Relaxed structures from a DFT study of these cases:
- F in place of one Al atom in the top plane of the Al/Rh-terminated RhAl(110) surface
- F in place of one Al atom 2.2 Å below the Al/Rh-terminated RhAl(110) surface
- F in place of one Al atom 4.3 Å below the Al/Rh-terminated RhAl(110) surface

They can include metastable forms, forms that only their symmetry keeps from distorting, and reference structures, such as a clean host or a free molecule. Many lattices were held, and may come from another functional. Learned potentials proposed many of the starting structures, and made any amorphous part.

A slab (35 Al, 1 F and 36 Rh atoms), relaxed in rev-vdW-DF2 with the first 24 atoms held:
72
Lattice="8.9631 0 0 -2.9877 8.4505 0 0 0 24.1" pbc="T T F"
Rh 4.482 0 5.5
Al 1.992 0.704 5.5
Rh -0.498 1.408 5.5
Al 5.975 2.113 5.5
Rh 3.486 2.817 5.5
Al 0.996 3.521 5.5
Rh -1.494 4.225 5.5
Al 4.979 4.929 5.5
Rh 2.49 5.634 5.5
Al 0 6.338 5.5
Rh -2.49 7.042 5.5
Al 3.984 7.746 5.5
Al 0 0 7.613
Rh 6.473 0.704 7.613
Al 3.984 1.408 7.613
Rh 1.494 2.113 7.613
Al -0.996 2.817 7.613
Rh 5.477 3.521 7.613
Al 2.988 4.225 7.613
Rh 0.498 4.929 7.613
Al -1.992 5.634 7.613
Rh 4.482 6.338 7.613
Al 1.992 7.042 7.613
Rh -0.498 7.746 7.613
Rh 4.481 0 9.722
Al 1.993 0.704 9.711
Rh -0.497 1.408 9.709
Al 5.974 2.112 9.71
Rh 3.485 2.816 9.723
Al 0.998 3.521 9.714
Rh -1.493 4.226 9.712
Al 4.976 4.929 9.713
Rh 2.491 5.633 9.73
Al 0.002 6.339 9.713
Rh 6.472 7.041 9.714
Al 3.981 7.744 9.712
Rh 6.477 0.708 11.806
Rh 1.491 2.106 11.811
Al -0.994 2.818 11.826
Rh 5.483 3.521 11.808
Rh 0.499 4.931 11.815
Al 6.969 5.635 11.831
Rh 4.479 6.337 11.821
Rh -0.506 7.746 11.811
Al 5.975 8.448 11.831
Al 3.983 1.403 11.86
Al 2.991 4.212 11.869
Al 1.985 7.057 11.863
Rh -0.493 1.411 13.866
Rh 3.485 2.809 13.921
Rh -1.483 4.225 13.879
Rh 2.482 5.64 13.911
Rh 6.455 7.038 13.892
Rh 1.491 8.432 13.935
Al 2.021 0.706 13.991
Al 5.938 2.101 13.958
Al 1.006 3.511 13.958
Al 4.972 4.922 13.958
Al -0.006 6.346 13.955
Al 3.974 7.751 13.961
Rh 6.58 0.772 15.927
Rh 1.441 2.092 15.949
Rh 5.54 3.538 15.929
Rh 0.512 4.937 15.934
Rh -0.659 7.661 15.949
Rh 4.434 6.325 15.964
Al -0.937 2.849 16.1
Al 3.005 4.163 16.08
Al 6.927 5.602 16.101
Al 5.933 8.436 16.105
Al 2.01 7.136 16.152
F 1.114 7.809 17.504

A slab (35 Al, 1 F and 36 Rh atoms), relaxed in rev-vdW-DF2 with the first 24 atoms held:
72
Lattice="8.9631 0 0 -2.9877 8.4505 0 0 0 24.1" pbc="T T F"
Rh 4.482 0 5.5
Al 1.992 0.704 5.5
Rh -0.498 1.408 5.5
Al 5.975 2.113 5.5
Rh 3.486 2.817 5.5
Al 0.996 3.521 5.5
Rh -1.494 4.225 5.5
Al 4.979 4.929 5.5
Rh 2.49 5.634 5.5
Al 0 6.338 5.5
Rh -2.49 7.042 5.5
Al 3.984 7.746 5.5
Al 0 0 7.613
Rh 6.473 0.704 7.613
Al 3.984 1.408 7.613
Rh 1.494 2.113 7.613
Al -0.996 2.817 7.613
Rh 5.477 3.521 7.613
Al 2.988 4.225 7.613
Rh 0.498 4.929 7.613
Al -1.992 5.634 7.613
Rh 4.482 6.338 7.613
Al 1.992 7.042 7.613
Rh -0.498 7.746 7.613
Rh 4.481 0.001 9.722
Al 1.992 0.704 9.71
Rh -0.498 1.409 9.709
Al 5.974 2.113 9.71
Rh 3.484 2.816 9.724
Al 0.999 3.522 9.714
Rh -1.492 4.227 9.713
Al 4.977 4.928 9.713
Rh 2.491 5.633 9.728
Al 0.003 6.339 9.712
Rh 6.472 7.041 9.712
Al 3.981 7.745 9.713
Al 8.961 0.001 11.829
Rh 6.475 0.71 11.808
Rh 1.489 2.107 11.814
Al -0.994 2.819 11.83
Rh 5.487 3.52 11.811
Rh 0.503 4.933 11.817
Al -1.992 5.632 11.83
Rh 4.478 6.337 11.816
Rh -0.506 7.746 11.808
Al 3.986 1.405 11.86
Al 2.994 4.213 11.869
Al 1.986 7.058 11.862
Rh 8.461 1.41 13.875
Rh 3.498 2.814 13.922
Rh -1.475 4.229 13.889
Rh 2.489 5.641 13.911
Rh 6.455 7.039 13.874
Rh 1.502 8.435 13.934
Al 2.031 0.72 13.969
Al 5.949 2.104 13.982
Al 1.009 3.519 13.956
Al 4.985 4.916 13.958
Al -0.002 6.345 13.957
Al 3.973 7.754 13.957
Rh 6.611 0.758 15.942
Rh 1.453 2.103 15.932
Rh 4.471 6.323 15.934
Rh -0.632 7.701 15.929
Rh 5.552 3.551 15.95
Rh 0.531 4.953 15.961
Al 8.938 0 16.084
Al -0.935 2.841 16.105
Al 3.014 4.169 16.081
Al 6.962 5.618 16.113
Al 1.932 7.1 16.147
F 2.145 8.191 17.505

A slab (35 Al, 1 F and 36 Rh atoms), relaxed in rev-vdW-DF2 with the first 24 atoms held:
72
Lattice="8.9631 0 0 -2.9877 8.4505 0 0 0 24.1" pbc="T T F"
Rh 4.482 0 5.5
Al 1.992 0.704 5.5
Rh -0.498 1.408 5.5
Al 5.975 2.113 5.5
Rh 3.486 2.817 5.5
Al 0.996 3.521 5.5
Rh -1.494 4.225 5.5
Al 4.979 4.929 5.5
Rh 2.49 5.634 5.5
Al 0 6.338 5.5
Rh -2.49 7.042 5.5
Al 3.984 7.746 5.5
Al 0 0 7.613
Rh 6.473 0.704 7.613
Al 3.984 1.408 7.613
Rh 1.494 2.113 7.613
Al -0.996 2.817 7.613
Rh 5.477 3.521 7.613
Al 2.988 4.225 7.613
Rh 0.498 4.929 7.613
Al -1.992 5.634 7.613
Rh 4.482 6.338 7.613
Al 1.992 7.042 7.613
Rh -0.498 7.746 7.613
Rh 4.482 0 9.721
Al 1.991 0.704 9.712
Rh 8.464 1.408 9.71
Al 5.976 2.113 9.709
Rh 3.485 2.816 9.721
Al 0.998 3.522 9.715
Rh -1.491 4.227 9.714
Al 4.977 4.932 9.713
Rh 2.488 5.634 9.728
Al 0.002 6.338 9.715
Rh -2.49 7.041 9.712
Al 3.983 7.743 9.715
Rh 6.477 0.707 11.806
Al 3.983 1.409 11.847
Rh 1.487 2.107 11.813
Al -0.991 2.82 11.833
Rh 5.489 3.524 11.806
Rh 0.502 4.931 11.824
Al -1.992 5.635 11.834
Rh 4.482 6.336 11.821
Rh -0.507 7.744 11.811
Al 5.974 8.446 11.83
Al 2.996 4.214 11.859
Al 1.99 7.055 11.86
Rh 4.48 0.003 13.909
Rh 8.46 1.394 13.876
Al 5.957 2.109 13.947
Rh 3.499 2.819 13.905
Rh -1.483 4.235 13.895
Rh 2.505 5.64 13.901
Rh 6.45 7.037 13.889
Al 2.026 0.71 13.974
Al 1.013 3.52 13.965
Al 4.99 4.911 13.99
Al 0.003 6.343 13.963
Al 3.971 7.763 13.987
Rh 1.472 2.088 15.935
Rh -0.585 7.698 15.938
Rh 6.53 0.825 15.98
Rh 5.615 3.481 15.987
Rh 0.559 4.964 15.969
Rh 4.461 6.328 15.979
Al 8.909 0.008 16.098
Al -0.861 2.864 16.088
Al 3.034 4.157 16.07
Al -1.982 5.611 16.123
Al 1.976 7.137 16.073
F 5.244 1.866 17.411

A slab (35 Al, 1 F and 36 Rh atoms), relaxed in rev-vdW-DF2 with the first 24 atoms held:
72
Lattice="8.9631 0 0 -2.9877 8.4505 0 0 0 24.1" pbc="T T F"
Rh 4.482 0 5.5
Al 1.992 0.704 5.5
Rh -0.498 1.408 5.5
Al 5.975 2.113 5.5
Rh 3.486 2.817 5.5
Al 0.996 3.521 5.5
Rh -1.494 4.225 5.5
Al 4.979 4.929 5.5
Rh 2.49 5.634 5.5
Al 0 6.338 5.5
Rh -2.49 7.042 5.5
Al 3.984 7.746 5.5
Al 0 0 7.613
Rh 6.473 0.704 7.613
Al 3.984 1.408 7.613
Rh 1.494 2.113 7.613
Al -0.996 2.817 7.613
Rh 5.477 3.521 7.613
Al 2.988 4.225 7.613
Rh 0.498 4.929 7.613
Al -1.992 5.634 7.613
Rh 4.482 6.338 7.613
Al 1.992 7.042 7.613
Rh -0.498 7.746 7.613
Rh 4.49 0.001 9.705
Al 1.993 0.689 9.732
Rh -0.493 1.41 9.714
Al 5.978 2.113 9.709
Rh 3.48 2.815 9.711
Al 0.988 3.533 9.732
Rh 7.461 4.228 9.712
Al 4.981 4.931 9.71
Rh 2.495 5.638 9.704
Al -0.002 6.338 9.725
Rh 6.469 7.036 9.712
Al 3.986 7.747 9.712
Rh 6.493 0.709 11.793
Al 3.978 1.417 11.817
Rh 1.482 2.106 11.821
Al -0.995 2.828 11.846
Rh 5.475 3.527 11.801
Al 2.983 4.216 11.819
Rh 0.5 4.923 11.803
Rh 4.492 6.34 11.794
Al 1.958 7.029 11.847
Rh -0.497 7.756 11.804
Al -1.948 5.655 11.894
Al -2.979 8.438 11.85
Rh 4.506 0.095 13.81
Rh 2.549 5.569 13.823
Rh 8.453 1.404 13.909
Al 5.97 2.137 13.935
Rh 3.456 2.806 13.893
Al 0.964 3.542 13.942
Rh 7.459 4.215 13.915
Al 4.974 4.92 13.939
Rh 6.458 7.04 13.925
Al 1.988 0.657 13.954
Al 3.991 7.729 13.958
F 0.94 6.695 15.134
Rh 6.416 0.699 15.95
Rh 1.469 2.108 15.974
Rh 5.418 3.502 15.957
Al 6.927 5.604 16.045
Rh 4.436 6.308 15.971
Al 3.927 1.392 16.115
Al 2.941 4.202 16.12
Rh 0.377 4.68 16.053
Rh -0.786 7.866 16.083
Al 8.836 0.011 16.172
Al 7.88 2.76 16.169
Al 2.134 7.084 16.455

A slab (35 Al, 1 F and 36 Rh atoms), relaxed in rev-vdW-DF2 with the first 24 atoms held:
72
Lattice="8.9631 0 0 -2.9877 8.4505 0 0 0 24.1" pbc="T T F"
Rh 4.482 0 5.5
Al 1.992 0.704 5.5
Rh -0.498 1.408 5.5
Al 5.975 2.113 5.5
Rh 3.486 2.817 5.5
Al 0.996 3.521 5.5
Rh -1.494 4.225 5.5
Al 4.979 4.929 5.5
Rh 2.49 5.634 5.5
Al 0 6.338 5.5
Rh -2.49 7.042 5.5
Al 3.984 7.746 5.5
Al 0 0 7.613
Rh 6.473 0.704 7.613
Al 3.984 1.408 7.613
Rh 1.494 2.113 7.613
Al -0.996 2.817 7.613
Rh 5.477 3.521 7.613
Al 2.988 4.225 7.613
Rh 0.498 4.929 7.613
Al -1.992 5.634 7.613
Rh 4.482 6.338 7.613
Al 1.992 7.042 7.613
Rh -0.498 7.746 7.613
Rh 4.496 0 9.709
Al 1.998 0.689 9.72
Rh -0.496 1.409 9.714
Al 5.975 2.113 9.717
Rh 3.484 2.816 9.714
Al 0.99 3.537 9.72
Rh 7.455 4.225 9.709
Al 4.979 4.93 9.719
Rh 2.5 5.642 9.709
Al 0 6.338 9.718
Rh 6.463 7.034 9.709
Al 3.984 7.746 9.719
Rh 6.478 0.701 11.816
Al 3.987 1.405 11.835
Rh 1.494 2.113 11.796
Al 7.964 2.82 11.836
Rh 5.473 3.525 11.816
Al 2.985 4.232 11.836
Rh 0.501 4.914 11.781
Rh 4.481 6.338 11.812
Rh -0.502 7.762 11.781
Al -2.985 8.444 11.836
Al -1.957 5.648 11.887
Al 1.957 7.027 11.887
Rh 4.503 0.054 13.917
Al 1.988 0.719 13.892
Rh -0.498 1.407 13.899
Rh 3.486 2.818 13.899
Al 1 3.507 13.892
Rh 7.448 4.171 13.917
Rh 2.535 5.605 13.92
Rh 6.428 7.071 13.92
Al 5.975 2.113 13.966
Al 4.975 4.94 13.976
Al 3.988 7.736 13.976
F -0.005 6.336 14.309
Rh 0.521 4.863 15.856
Rh -0.519 7.813 15.856
Rh 6.492 0.713 15.984
Rh 1.494 2.113 15.962
Rh 5.459 3.512 15.984
Rh 4.482 6.338 16.007
Al 3.978 1.408 16.145
Al -0.991 2.817 16.145
Al 6.946 5.618 16.111
Al 2.017 7.057 16.108
Al 0.004 0.008 16.152
Al 2.984 4.218 16.152

A slab (35 Al, 1 F and 36 Rh atoms), relaxed in rev-vdW-DF2 with the first 24 atoms held:
72
Lattice="8.9631 0 0 -2.9877 8.4505 0 0 0 24.1" pbc="T T F"
Rh 4.482 0 5.5
Al 1.992 0.704 5.5
Rh -0.498 1.408 5.5
Al 5.975 2.113 5.5
Rh 3.486 2.817 5.5
Al 0.996 3.521 5.5
Rh -1.494 4.225 5.5
Al 4.979 4.929 5.5
Rh 2.49 5.634 5.5
Al 0 6.338 5.5
Rh -2.49 7.042 5.5
Al 3.984 7.746 5.5
Al 0 0 7.613
Rh 6.473 0.704 7.613
Al 3.984 1.408 7.613
Rh 1.494 2.113 7.613
Al -0.996 2.817 7.613
Rh 5.477 3.521 7.613
Al 2.988 4.225 7.613
Rh 0.498 4.929 7.613
Al -1.992 5.634 7.613
Rh 4.482 6.338 7.613
Al 1.992 7.042 7.613
Rh -0.498 7.746 7.613
Rh 4.482 0 9.722
Al 1.991 0.707 9.722
Rh 8.456 1.41 9.702
Al 5.969 2.116 9.722
Rh 3.496 2.78 9.66
Rh -1.494 4.225 9.689
Rh 2.48 5.671 9.66
Al 0.007 6.334 9.722
Rh -2.48 7.041 9.702
Al 3.985 7.743 9.722
Al 1.029 3.535 9.757
Al 4.945 4.915 9.759
Al 0.001 0 11.837
Rh 6.468 0.702 11.82
Al 3.965 1.457 11.824
Rh 1.451 2.066 11.829
Al 7.951 2.823 11.838
Rh 5.529 3.511 11.83
F 2.985 4.224 11.761
Rh 0.448 4.939 11.83
Al -1.975 5.627 11.838
Rh 4.525 6.384 11.83
Al 2.012 6.995 11.824
Rh -0.492 7.748 11.82
Rh 4.482 0 13.878
Rh 8.447 1.407 13.916
Rh 3.49 2.794 13.927
Al 1.021 3.531 13.933
Rh -1.493 4.225 13.934
Al 4.955 4.919 13.931
Rh 2.487 5.657 13.927
Rh -2.471 7.043 13.916
Al 1.988 0.708 13.959
Al 5.968 2.117 13.96
Al 0.008 6.333 13.961
Al 3.988 7.743 13.958
Rh 6.46 0.698 15.963
Rh 1.469 2.113 15.972
Rh 5.486 3.535 15.976
Rh 0.491 4.916 15.976
Rh 4.507 6.337 15.971
Rh -0.484 7.753 15.963
Al 0.001 0 16.121
Al 3.971 1.437 16.06
Al 7.959 2.813 16.122
Al 2.988 4.225 16.1
Al -1.982 5.638 16.122
Al 2.005 7.014 16.06

A slab (35 Al, 1 F and 36 Rh atoms), relaxed in rev-vdW-DF2 with the first 24 atoms held:
72
Lattice="8.9631 0 0 -2.9877 8.4505 0 0 0 24.1" pbc="T T F"
Rh 4.482 0 5.5
Al 1.992 0.704 5.5
Rh -0.498 1.408 5.5
Al 5.975 2.113 5.5
Rh 3.486 2.817 5.5
Al 0.996 3.521 5.5
Rh -1.494 4.225 5.5
Al 4.979 4.929 5.5
Rh 2.49 5.634 5.5
Al 0 6.338 5.5
Rh -2.49 7.042 5.5
Al 3.984 7.746 5.5
Al 0 0 7.613
Rh 6.473 0.704 7.613
Al 3.984 1.408 7.613
Rh 1.494 2.113 7.613
Al -0.996 2.817 7.613
Rh 5.477 3.521 7.613
Al 2.988 4.225 7.613
Rh 0.498 4.929 7.613
Al -1.992 5.634 7.613
Rh 4.482 6.338 7.613
Al 1.992 7.042 7.613
Rh -0.498 7.746 7.613
Al 1.987 0.718 9.733
Rh 8.461 1.415 9.699
Al 5.972 2.093 9.692
Rh 3.49 2.799 9.7
Rh -1.475 4.227 9.675
Al 4.945 4.914 9.735
Rh 2.487 5.652 9.699
Al 0.006 6.322 9.732
Rh -2.47 7.046 9.681
Al 3.973 7.764 9.692
Rh 1.471 8.442 9.72
Al 1.048 3.544 9.791
Rh 5.572 3.43 11.721
Rh 4.507 6.47 11.718
Al 8.941 0.021 11.821
Rh 6.42 0.686 11.817
Al 3.925 1.436 11.843
Al 7.956 2.8 11.828
Al 6.948 5.607 11.818
Al 1.965 6.98 11.842
Rh -0.54 7.73 11.827
Rh 1.446 2.081 11.859
Rh 0.438 4.924 11.86
F 3.668 4.471 12.64
Rh 8.361 1.374 13.914
Al 5.867 2.078 13.942
Rh 7.363 4.187 13.913
Rh 6.372 6.999 13.895
Al 3.881 7.705 13.939
Rh 1.394 8.413 13.905
Al 1.87 0.638 13.995
Rh 3.338 2.613 14.036
Al 0.916 3.493 13.975
Al 4.898 4.891 13.962
Rh 2.252 5.698 14.035
Al -0.134 6.307 13.994
Rh 6.356 0.658 15.958
Rh 1.322 2.055 16.027
Rh 5.347 3.481 15.959
Rh 0.332 4.863 16.028
Rh 4.366 6.286 15.952
Rh -0.629 7.696 16.003
Al 3.852 1.343 16.147
Al 7.831 2.77 16.127
Al 2.853 4.176 16.134
Al 6.845 5.586 16.145
Al 1.856 7.006 16.147
Al 5.843 8.399 16.123
